Relaxed structures: P4/nmm NaMgAs(001) on P42/nmc ZrO2(100)

5 cells of NaMgAs(001) on 5 of ZrO2(100), with [110] along [011]; the film is strained by +3.2% and −4.9% in the plane and +0.9% along its normal. The learned potential PET-MAD placed the film on the substrate, for up to three pairs of terminations. DFT then relaxed up to 6 Å on each side of the interface, with the rest of the substrate held and the rest of the film rigid, and the same atoms of each slab alone.

The interface (30 As, 30 Mg, 30 Na, 110 O and 55 Zr atoms), relaxed in r2SCAN+rVV10:
255
Lattice="3.5958 5.2012 0 -10.7875 10.4024 0 0 0 53.76" pbc="T T F"
O -1.799 3.429 7.22
O 1.797 3.428 7.22
O -5.395 6.178 7.165
O -1.799 6.178 7.165
O 1.797 6.178 7.165
O -5.395 8.63 7.22
O -1.799 8.63 7.22
O -8.991 11.379 7.165
O -5.395 11.379 7.165
O -5.395 13.831 7.22
Zr 0 2.107 7.504
Zr -7.192 7.309 7.504
Zr -3.596 7.309 7.504
Zr 0 7.308 7.504
Zr -7.192 12.51 7.504
Zr -1.797 4.759 8.77
Zr 1.799 4.759 8.77
Zr -8.989 9.96 8.77
Zr -5.393 9.96 8.77
Zr -1.797 9.96 8.77
O 0.001 0.749 9.024
O -3.594 5.95 9.024
O 0.001 5.95 9.024
O -7.19 11.152 9.024
O -3.594 11.152 9.024
O -0.001 3.389 9.057
O -7.193 8.59 9.057
O -3.597 8.59 9.057
O -0.001 8.59 9.057
O -7.193 13.791 9.057
O -1.8 4.185 10.834
O 1.795 4.185 10.834
O -8.992 9.386 10.834
O -5.396 9.386 10.834
O -1.8 9.386 10.834
Zr 0.003 2.546 10.991
O -5.393 6.799 10.988
O -1.797 6.799 10.988
O 1.799 6.799 10.988
Zr -7.189 7.747 10.991
Zr -3.593 7.747 10.991
Zr 0.003 7.747 10.991
O -8.989 12 10.988
O -5.393 12 10.988
Zr -7.189 12.949 10.991
O 0 1.041 12.676
O -3.596 3.642 12.676
O 0 3.642 12.676
Zr -5.394 5.201 12.676
Zr -1.798 5.201 12.676
Zr 1.798 5.201 12.676
O -3.596 6.242 12.676
O 0 6.242 12.676
O -7.192 8.843 12.676
O -3.596 8.843 12.676
Zr -8.99 10.402 12.676
Zr -5.394 10.402 12.676
O -7.192 11.443 12.676
O -3.596 11.443 12.676
O -7.192 14.044 12.676
Zr 0 2.601 14.474
O -1.798 4.16 14.474
O 1.798 4.16 14.474
O -5.394 6.761 14.474
O -1.798 6.761 14.474
O 1.798 6.761 14.474
Zr -7.192 7.802 14.474
Zr -3.596 7.802 14.474
Zr 0 7.802 14.474
O -8.99 9.361 14.474
O -5.394 9.361 14.474
O -1.798 9.361 14.474
O -8.99 11.962 14.474
O -5.394 11.962 14.474
Zr -7.192 13.003 14.474
O 0 1.041 16.271
O -3.596 3.642 16.271
O 0 3.642 16.271
Zr -5.394 5.201 16.271
Zr -1.798 5.201 16.271
Zr 1.798 5.201 16.271
O -3.596 6.242 16.271
O 0 6.242 16.271
O -7.192 8.843 16.271
O -3.596 8.843 16.271
Zr -8.99 10.402 16.271
Zr -5.394 10.402 16.271
O -7.192 11.443 16.271
O -3.596 11.443 16.271
O -7.192 14.044 16.271
Zr 0 2.601 18.07
O -1.798 4.16 18.07
O 1.798 4.16 18.07
O -5.394 6.761 18.07
O -1.798 6.761 18.07
O 1.798 6.761 18.07
Zr -7.192 7.802 18.07
Zr -3.596 7.802 18.07
Zr 0 7.802 18.07
O -8.99 9.361 18.07
O -5.394 9.361 18.07
O -1.798 9.361 18.07
O -8.99 11.962 18.07
O -5.394 11.962 18.07
Zr -7.192 13.003 18.07
O 0 1.041 19.867
O -3.596 3.642 19.867
O 0 3.642 19.867
Zr -5.394 5.201 19.867
Zr -1.798 5.201 19.867
Zr 1.798 5.201 19.867
O -3.596 6.242 19.867
O 0 6.242 19.867
O -7.192 8.843 19.867
O -3.596 8.843 19.867
Zr -8.99 10.402 19.867
Zr -5.394 10.402 19.867
O -7.192 11.443 19.867
O -3.596 11.443 19.867
O -7.192 14.044 19.867
O -5.379 6.817 21.478
Zr -7.17 7.721 21.54
Zr -3.58 7.738 21.544
Zr -0.017 2.568 21.642
O -1.778 6.768 21.621
Zr -0.029 7.811 21.637
O -5.342 9.387 21.642
O -5.4 11.979 21.605
Zr -7.184 12.996 21.62
O 1.811 4.175 21.702
O 1.783 6.793 21.666
O -9.066 9.39 21.653
O -1.74 9.399 21.699
O -8.991 11.975 21.693
O -1.866 4.176 21.75
O -7.194 8.84 23.285
O -3.562 8.714 23.366
O -3.545 11.372 23.363
O 0.003 3.513 23.524
O -3.679 6.039 23.466
Zr -5.366 10.261 23.53
O -7.116 11.391 23.501
O -7.147 13.97 23.503
O 0.025 0.925 23.571
O -0.001 6.031 23.622
O -0.174 8.641 23.648
Zr -8.937 10.276 23.567
Zr -1.839 4.912 23.739
Zr 1.834 4.928 23.69
Zr -1.871 10.042 23.795
Zr -7.16 7.681 24.893
Zr -3.735 7.484 24.956
O -5.406 8.924 25.083
Zr 0.123 2.306 25.202
Zr 0.09 7.321 25.228
O -8.829 9.003 25.2
Zr -7.033 12.811 25.16
O -1.859 3.612 25.32
O 1.837 3.707 25.323
O -5.519 6.393 25.31
O -1.903 6.394 25.309
O -8.845 11.651 25.305
O -5.252 11.661 25.272
O 1.854 6.332 25.376
O -2.298 8.938 25.509
Na -3.612 10.529 26.732
Na -8.358 10.36 27.073
Na -2.113 4.687 27.177
Na 2.025 4.898 27.216
Na -2.462 8.109 27.68
As 0.231 2.189 28.173
As -6.363 13.437 28.168
As -0.284 6.502 28.328
As -5.438 9.303 28.434
As -4.65 5.346 28.534
Mg -1.785 1.721 29.844
Mg -0.015 4.292 29.814
Mg -7.667 8.778 29.758
Mg -10.203 10.391 29.767
Mg -5.904 11.429 29.834
Mg -8.409 12.996 29.756
Mg -2.522 5.877 30.012
Mg -3.303 10.005 29.989
Mg -5.096 7.364 30.062
Mg -0.644 8.5 30.068
As -8.096 10.913 31.336
As 2.094 4.743 31.363
As -2.053 3.76 31.499
As -2.846 7.931 31.549
As -3.766 12.054 31.505
Na 0.311 2.166 32.52
Na -4.723 5.286 32.52
Na -0.408 6.326 32.52
Na -5.442 9.447 32.52
Na -6.161 13.608 32.52
Na -2.206 3.726 34.434
Na 2.109 4.766 34.434
Na -2.925 7.887 34.434
Na -7.959 11.008 34.434
Na -3.644 12.048 34.434
As 0.312 2.165 35.491
As -4.722 5.286 35.491
As -0.407 6.326 35.491
As -5.441 9.447 35.491
As -6.16 13.608 35.491
Mg -2.564 5.807 37.031
Mg 1.751 6.847 37.031
Mg -7.598 8.927 37.031
Mg -3.283 9.968 37.031
Mg -8.318 13.088 37.031
Mg -0.047 4.247 37.07
Mg -5.081 7.367 37.07
Mg -0.766 8.408 37.07
Mg -10.115 10.488 37.07
Mg -5.8 11.528 37.07
As -2.206 3.725 38.61
As 2.109 4.766 38.61
As -2.925 7.886 38.61
As -7.959 11.007 38.61
As -3.644 12.047 38.61
Na 0.311 2.166 39.665
Na -4.723 5.286 39.665
Na -0.408 6.326 39.665
Na -5.442 9.447 39.665
Na -6.161 13.608 39.665
Na -2.206 3.726 41.579
Na 2.109 4.766 41.579
Na -2.925 7.887 41.579
Na -7.959 11.008 41.579
Na -3.644 12.048 41.579
As 0.306 2.165 42.6
As -4.728 5.286 42.6
As -0.413 6.326 42.6
As -5.447 9.447 42.6
As -6.166 13.608 42.6
Mg -2.575 5.805 44.132
Mg 1.74 6.845 44.132
Mg -7.61 8.926 44.132
Mg -3.295 9.966 44.132
Mg -8.329 13.087 44.132
Mg -0.055 4.246 44.166
Mg -5.09 7.367 44.166
Mg -0.775 8.407 44.166
Mg -10.124 10.488 44.166
Mg -5.809 11.528 44.166
As -2.216 3.727 45.724
As 2.099 4.767 45.724
As -2.935 7.888 45.724
As -7.97 11.009 45.724
As -3.655 12.049 45.724
Na 0.305 2.171 46.659
Na -4.729 5.292 46.659
Na -0.414 6.332 46.659
Na -5.448 9.453 46.659
Na -6.168 13.614 46.659

The strained slab of P4/nmm NaMgAs(001) alone (30 As, 30 Mg and 30 Na atoms), relaxed in r2SCAN+rVV10:
90
Lattice="3.5958 5.2012 0 -10.7875 10.4024 0 0 0 33.6" pbc="T T F"
Na -2.217 3.732 7.195
Na 2.098 4.772 7.195
Na -2.937 7.893 7.195
Na -7.971 11.014 7.195
Na -3.656 12.054 7.195
As 0.297 2.167 8.124
As -4.737 5.288 8.124
As -0.422 6.328 8.124
As -5.457 9.449 8.124
As -6.176 13.61 8.124
Mg -0.061 4.247 9.715
Mg -2.579 5.808 9.681
Mg 1.736 6.848 9.681
Mg -5.096 7.368 9.715
Mg -0.781 8.408 9.715
Mg -7.613 8.929 9.681
Mg -3.298 9.969 9.681
Mg -10.13 10.489 9.715
Mg -5.815 11.529 9.715
Mg -8.332 13.09 9.681
As -2.219 3.728 11.246
As 2.096 4.768 11.246
As -2.938 7.888 11.246
As -7.973 11.009 11.246
As -3.657 12.049 11.246
Na 0.297 2.165 12.266
Na -4.737 5.285 12.266
Na -0.422 6.326 12.266
Na -5.456 9.446 12.266
Na -6.175 13.607 12.266
Na -2.22 3.725 14.18
Na 2.096 4.765 14.18
Na -2.939 7.886 14.18
Na -7.973 11.007 14.18
Na -3.658 12.047 14.18
As 0.298 2.164 15.236
As -4.736 5.285 15.236
As -0.421 6.325 15.236
As -5.455 9.446 15.236
As -6.174 13.607 15.236
Mg -0.061 4.246 16.816
Mg -2.578 5.806 16.776
Mg 1.737 6.846 16.776
Mg -5.095 7.366 16.816
Mg -0.78 8.407 16.816
Mg -7.612 8.927 16.776
Mg -3.297 9.967 16.776
Mg -10.129 10.487 16.816
Mg -5.814 11.527 16.816
Mg -8.331 13.088 16.776
As -2.22 3.724 18.355
As 2.095 4.765 18.355
As -2.939 7.885 18.355
As -7.973 11.006 18.355
As -3.658 12.046 18.355
Na 0.297 2.165 19.411
Na -4.737 5.285 19.411
Na -0.422 6.326 19.411
Na -5.456 9.446 19.411
Na -6.175 13.607 19.411
Na -2.22 3.725 21.325
Na 2.096 4.765 21.325
Na -2.939 7.886 21.325
Na -7.973 11.007 21.325
Na -3.658 12.047 21.325
As 0.292 2.165 22.345
As -4.742 5.285 22.345
As -0.427 6.325 22.345
As -5.461 9.446 22.345
As -6.18 13.607 22.345
Mg -0.069 4.245 23.912
Mg -2.589 5.804 23.878
Mg 1.726 6.845 23.878
Mg -5.103 7.366 23.912
Mg -0.788 8.406 23.912
Mg -7.623 8.925 23.878
Mg -3.308 9.965 23.878
Mg -10.138 10.487 23.912
Mg -5.823 11.527 23.912
Mg -8.343 13.086 23.878
As -2.23 3.726 25.47
As 2.085 4.766 25.47
As -2.949 7.887 25.47
As -7.983 11.008 25.47
As -3.668 12.048 25.47
Na 0.291 2.171 26.405
Na -4.743 5.291 26.405
Na -0.428 6.331 26.405
Na -5.462 9.452 26.405
Na -6.181 13.613 26.405
